Relaxed structures from a DFT study of SiC (P63mc); 4H polytype, in tension along [2-1-13]

They can include metastable forms, forms that only their symmetry keeps from distorting, and reference structures, such as a clean host or a free molecule. Many lattices were held, and may come from another functional.

The crystal (SiC), relaxed in r2SCAN with its tensile strain held at 1% and its other strains free:
{"group": "Cc", "cell": {"a": 3.077, "b": 5.325, "c": 10.157, "beta": 90.48}, "sites": [["C", "4a", 0.4996, 0.1666, 0.4378], ["C", "4a", 0.4997, 0.5, 0.6871], ["Si", "4a", 0.0003, 0, 0.0001], ["Si", "4a", 0.0003, 0.3334, 0.7501]]}

The crystal (SiC), relaxed in r2SCAN with its tensile strain held at 2.5% and its other strains free:
{"group": "Cc", "cell": {"a": 3.079, "b": 5.32, "c": 10.283, "beta": 91.2}, "sites": [["C", "4a", 0.499, 0.1666, 0.4375], ["C", "4a", 0.4993, 0.4999, 0.6869], ["Si", "4a", 0.0008, 0.0001, 0.5003], ["Si", "4a", 0.0009, 0.3333, 0.7503]]}

The crystal (SiC), relaxed in r2SCAN with its tensile strain held at 5% and its other strains free:
{"group": "Cc", "cell": {"a": 3.081, "b": 5.313, "c": 10.495, "beta": 92.37}, "sites": [["C", "4a", 0.4981, 0.1665, 0.4373], ["C", "4a", 0.4986, 0.4999, 0.1868], ["Si", "4a", 0.0016, 0.0001, 0.0005], ["Si", "4a", 0.0016, 0.3335, 0.7504]]}

The crystal (SiC), relaxed in r2SCAN with its tensile strain held at 7.5% and its other strains free:
{"group": "Cc", "cell": {"a": 3.086, "b": 5.309, "c": 10.706, "beta": 93.53}, "sites": [["C", "4a", 0.4973, 0.1667, 0.4373], ["C", "4a", 0.4978, 0.4999, 0.1868], ["Si", "4a", 0.0023, 0.3334, 0.7504], ["Si", "4a", 0.0025, 0, 0.0006]]}

The crystal (SiC), relaxed in r2SCAN with its tensile strain held at 10% and its other strains free:
{"group": "Cc", "cell": {"a": 3.088, "b": 5.308, "c": 10.922, "beta": 94.6}, "sites": [["C", "4a", 0.4965, 0.1685, 0.4375], ["C", "4a", 0.4973, 0.499, 0.687], ["Si", "4a", 0.0031, 0.0015, 0.5003], ["Si", "4a", 0.0031, 0.3319, 0.7502]]}

The crystal (SiC), relaxed in r2SCAN with its tensile strain held at 12.5% and its other strains free:
{"group": "Cc", "cell": {"a": 3.091, "b": 5.306, "c": 11.142, "beta": 95.59}, "sites": [["C", "4a", 0.4956, 0.1695, 0.438], ["C", "4a", 0.4967, 0.4988, 0.6874], ["Si", "4a", 0.0038, 0.0022, 0.4998], ["Si", "4a", 0.004, 0.3315, 0.7497]]}

The crystal (SiC), relaxed in r2SCAN with its tensile strain held at 15% and its other strains free:
{"group": "Cc", "cell": {"a": 3.093, "b": 5.309, "c": 11.371, "beta": 96.41}, "sites": [["C", "4a", 0.0043, 0.002, 0.8115], ["C", "4a", 0.0049, 0.3293, 0.0611], ["Si", "4a", 0.4953, 0.4969, 0.001], ["Si", "4a", 0.4955, 0.1697, 0.7514]]}

The crystal (SiC), relaxed in r2SCAN with its tensile strain held at 17.5% and its other strains free:
{"group": "Cc", "cell": {"a": 3.093, "b": 5.31, "c": 11.613, "beta": 96.98}, "sites": [["C", "4a", 0.0052, 0.0017, 0.81], ["C", "4a", 0.0057, 0.3287, 0.0595], ["Si", "4a", 0.4944, 0.4962, 0.0026], ["Si", "4a", 0.4947, 0.1693, 0.7529]]}

The crystal (SiC), relaxed in r2SCAN with its tensile strain held at 20% and its other strains free:
{"group": "Cc", "cell": {"a": 3.091, "b": 5.311, "c": 11.88, "beta": 97.08}, "sites": [["C", "4a", 0.0058, 0.002, 0.8072], ["C", "4a", 0.0064, 0.329, 0.0567], ["Si", "4a", 0.4939, 0.1691, 0.7557], ["Si", "4a", 0.4939, 0.4961, 0.0054]]}

The crystal (SiC), relaxed in r2SCAN with its tensile strain held at 18.75% and its other strains free:
{"group": "Cc", "cell": {"a": 3.092, "b": 5.311, "c": 11.742, "beta": 97.11}, "sites": [["C", "4a", 0.0055, 0.0022, 0.8088], ["C", "4a", 0.0062, 0.3288, 0.0585], ["Si", "4a", 0.4941, 0.1697, 0.7541], ["Si", "4a", 0.4942, 0.4962, 0.0036]]}

The crystal (SiC), relaxed in r2SCAN with its tensile strain held at 16.5% and its other strains free:
{"group": "Cc", "cell": {"a": 3.093, "b": 5.309, "c": 11.516, "beta": 96.75}, "sites": [["C", "4a", 0.4945, 0.1709, 0.4398], ["C", "4a", 0.4952, 0.4984, 0.6893], ["Si", "4a", 0.0051, 0.3308, 0.7479], ["Si", "4a", 0.0052, 0.0034, 0.4981]]}

The crystal (SiC), relaxed in PBEsol with its tensile strain held at 1% and its other strains free:
{"group": "Cc", "cell": {"a": 3.08, "b": 5.329, "c": 10.165, "beta": 90.5}, "sites": [["C", "4a", 0.0003, 0, 0.8129], ["C", "4a", 0.0005, 0.3335, 0.0623], ["Si", "4a", 0.4996, 0.1666, 0.7499], ["Si", "4a", 0.4996, 0.4999, 0.4999]]}

The crystal (SiC), relaxed in PBEsol with its tensile strain held at 2.5% and its other strains free:
{"group": "Cc", "cell": {"a": 3.081, "b": 5.323, "c": 10.29, "beta": 91.24}, "sites": [["C", "4a", 0.0008, 0.0001, 0.8132], ["C", "4a", 0.0012, 0.3334, 0.0626], ["Si", "4a", 0.499, 0.1667, 0.7496], ["Si", "4a", 0.499, 0.4999, 0.9996]]}

The crystal (SiC), relaxed in PBEsol with its tensile strain held at 5% and its other strains free:
{"group": "Cc", "cell": {"a": 3.083, "b": 5.314, "c": 10.498, "beta": 92.47}, "sites": [["C", "4a", 0.4977, 0.1667, 0.4371], ["C", "4a", 0.4983, 0.4997, 0.6866], ["Si", "4a", 0.002, 0.0002, 0.5008], ["Si", "4a", 0.0021, 0.3332, 0.7506]]}

The crystal (SiC), relaxed in PBEsol with its tensile strain held at 7.5% and its other strains free:
{"group": "Cc", "cell": {"a": 3.085, "b": 5.31, "c": 10.709, "beta": 93.67}, "sites": [["C", "4a", 0.0025, 0.0005, 0.8135], ["C", "4a", 0.0033, 0.3325, 0.063], ["Si", "4a", 0.497, 0.1672, 0.7493], ["Si", "4a", 0.4971, 0.4992, 0.9992]]}

The crystal (SiC), relaxed in PBEsol with its tensile strain held at 10% and its other strains free:
{"group": "Cc", "cell": {"a": 3.088, "b": 5.307, "c": 10.92, "beta": 94.83}, "sites": [["C", "4a", 0.0034, 0.0007, 0.8134], ["C", "4a", 0.0043, 0.3314, 0.063], ["Si", "4a", 0.4962, 0.1677, 0.7494], ["Si", "4a", 0.4962, 0.4984, 0.9992]]}

The crystal (SiC), relaxed in PBEsol with its tensile strain held at 12.5% and its other strains free:
{"group": "Cc", "cell": {"a": 3.09, "b": 5.307, "c": 11.135, "beta": 95.92}, "sites": [["C", "4a", 0.4948, 0.1703, 0.4374], ["C", "4a", 0.4959, 0.4986, 0.6869], ["Si", "4a", 0.0046, 0.0029, 0.5004], ["Si", "4a", 0.0047, 0.3311, 0.7503]]}

The crystal (SiC), relaxed in PBEsol with its tensile strain held at 15% and its other strains free:
{"group": "Cc", "cell": {"a": 3.093, "b": 5.306, "c": 11.354, "beta": 96.93}, "sites": [["C", "4a", 0.0053, 0.0014, 0.8124], ["C", "4a", 0.0059, 0.329, 0.0621], ["Si", "4a", 0.4942, 0.4967, 0.0001], ["Si", "4a", 0.4946, 0.1692, 0.7503]]}

The crystal (SiC), relaxed in PBEsol with its tensile strain held at 20% and its other strains free:
{"group": "Cc", "cell": {"a": 3.092, "b": 5.312, "c": 11.81, "beta": 96.97}, "sites": [["C", "4a", 0.199, 0.4229, 0.9414], ["C", "4a", 0.4482, 0.252, 0.6909], ["Si", "4a", 0.2389, 0.2448, 0.4965], ["Si", "4a", 0.4889, 0.0803, 0.2462]]}

The crystal (SiC), relaxed in PBEsol with its tensile strain held at 18.75% and its other strains free:
{"group": "Cc", "cell": {"a": 3.094, "b": 5.309, "c": 11.689, "beta": 97.24}, "sites": [["C", "4a", 0.0533, 0.2517, 0.3103], ["C", "4a", 0.3029, 0.4223, 0.06], ["Si", "4a", 0.0092, 0.0806, 0.7525], ["Si", "4a", 0.2596, 0.2454, 0.5022]]}

The crystal (SiC), relaxed in PBEsol with its tensile strain held at 17.5% and its other strains free:
{"group": "Cc", "cell": {"a": 3.093, "b": 5.308, "c": 11.591, "beta": 97.62}, "sites": [["C", "4a", 0.0064, 0.0017, 0.8111], ["C", "4a", 0.0067, 0.3276, 0.0608], ["Si", "4a", 0.4933, 0.4953, 0.0015], ["Si", "4a", 0.4936, 0.1694, 0.7516]]}

The crystal (SiC), relaxed in RPBE with its tensile strain held at 1% and its other strains free:
{"group": "Cc", "cell": {"a": 3.108, "b": 5.378, "c": 10.257, "beta": 90.48}, "sites": [["C", "4a", 0.4996, 0.1665, 0.4377], ["C", "4a", 0.4997, 0.5, 0.6871], ["Si", "4a", 0.0003, 0.0001, 0.0001], ["Si", "4a", 0.0004, 0.3334, 0.7501]]}

The crystal (SiC), relaxed in RPBE with its tensile strain held at 2.5% and its other strains free:
{"group": "Cc", "cell": {"a": 3.109, "b": 5.373, "c": 10.385, "beta": 91.2}, "sites": [["C", "4a", 0.499, 0.1666, 0.4375], ["C", "4a", 0.4993, 0.4999, 0.6869], ["Si", "4a", 0.0008, 0, 0.5003], ["Si", "4a", 0.0009, 0.3333, 0.7503]]}

The crystal (SiC), relaxed in RPBE with its tensile strain held at 5% and its other strains free:
{"group": "Cc", "cell": {"a": 3.112, "b": 5.366, "c": 10.598, "beta": 92.37}, "sites": [["C", "4a", 0.498, 0.1667, 0.4372], ["C", "4a", 0.4986, 0.4997, 0.6868], ["Si", "4a", 0.0016, 0.0001, 0.5006], ["Si", "4a", 0.0017, 0.3332, 0.7504]]}

The crystal (SiC), relaxed in RPBE with its tensile strain held at 7.5% and its other strains free:
{"group": "Cc", "cell": {"a": 3.115, "b": 5.363, "c": 10.813, "beta": 93.5}, "sites": [["C", "4a", 0.4972, 0.1675, 0.4371], ["C", "4a", 0.498, 0.4995, 0.6868], ["Si", "4a", 0.0024, 0.0007, 0.5007], ["Si", "4a", 0.0025, 0.3327, 0.7503]]}

The crystal (SiC), relaxed in RPBE with its tensile strain held at 10% and its other strains free:
{"group": "Cc", "cell": {"a": 3.118, "b": 5.36, "c": 11.031, "beta": 94.58}, "sites": [["C", "4a", 0.0027, 0.0007, 0.8131], ["C", "4a", 0.0036, 0.3313, 0.0626], ["Si", "4a", 0.4968, 0.1678, 0.7498], ["Si", "4a", 0.4969, 0.4983, 0.9996]]}

The crystal (SiC), relaxed in RPBE with its tensile strain held at 12.5% and its other strains free:
{"group": "Cc", "cell": {"a": 3.121, "b": 5.358, "c": 11.255, "beta": 95.53}, "sites": [["C", "4a", 0.4956, 0.1695, 0.4378], ["C", "4a", 0.4967, 0.4985, 0.6874], ["Si", "4a", 0.0037, 0.0023, 0.5], ["Si", "4a", 0.0039, 0.3311, 0.7497]]}

The crystal (SiC), relaxed in RPBE with its tensile strain held at 15% and its other strains free:
{"group": "Cc", "cell": {"a": 3.123, "b": 5.359, "c": 11.484, "beta": 96.39}, "sites": [["C", "4a", 0.0041, 0.0018, 0.8116], ["C", "4a", 0.0052, 0.3297, 0.0612], ["Si", "4a", 0.4952, 0.1694, 0.7512], ["Si", "4a", 0.4955, 0.4972, 0.0009]]}

The crystal (SiC), relaxed in RPBE with its tensile strain held at 17.5% and its other strains free:
{"group": "Cc", "cell": {"a": 3.124, "b": 5.361, "c": 11.731, "beta": 96.91}, "sites": [["C", "4a", 0.4941, 0.1704, 0.4406], ["C", "4a", 0.4948, 0.4985, 0.69], ["Si", "4a", 0.0055, 0.003, 0.4973], ["Si", "4a", 0.0056, 0.3311, 0.7471]]}

The crystal (SiC), relaxed in RPBE with its tensile strain held at 20% and its other strains free:
{"group": "Cc", "cell": {"a": 3.12, "b": 5.365, "c": 12.002, "beta": 97.01}, "sites": [["C", "4a", 0.0059, 0.0012, 0.8074], ["C", "4a", 0.0064, 0.3291, 0.0569], ["Si", "4a", 0.4938, 0.1684, 0.7555], ["Si", "4a", 0.4938, 0.4963, 0.0052]]}

The crystal (SiC), relaxed in RPBE with its tensile strain held at 16.1% and its other strains free:
{"group": "Cc", "cell": {"a": 3.123, "b": 5.36, "c": 11.595, "beta": 96.59}, "sites": [["C", "4a", 0.4945, 0.1706, 0.4395], ["C", "4a", 0.4954, 0.4986, 0.6891], ["Si", "4a", 0.005, 0.0031, 0.4983], ["Si", "4a", 0.0051, 0.3311, 0.7481]]}
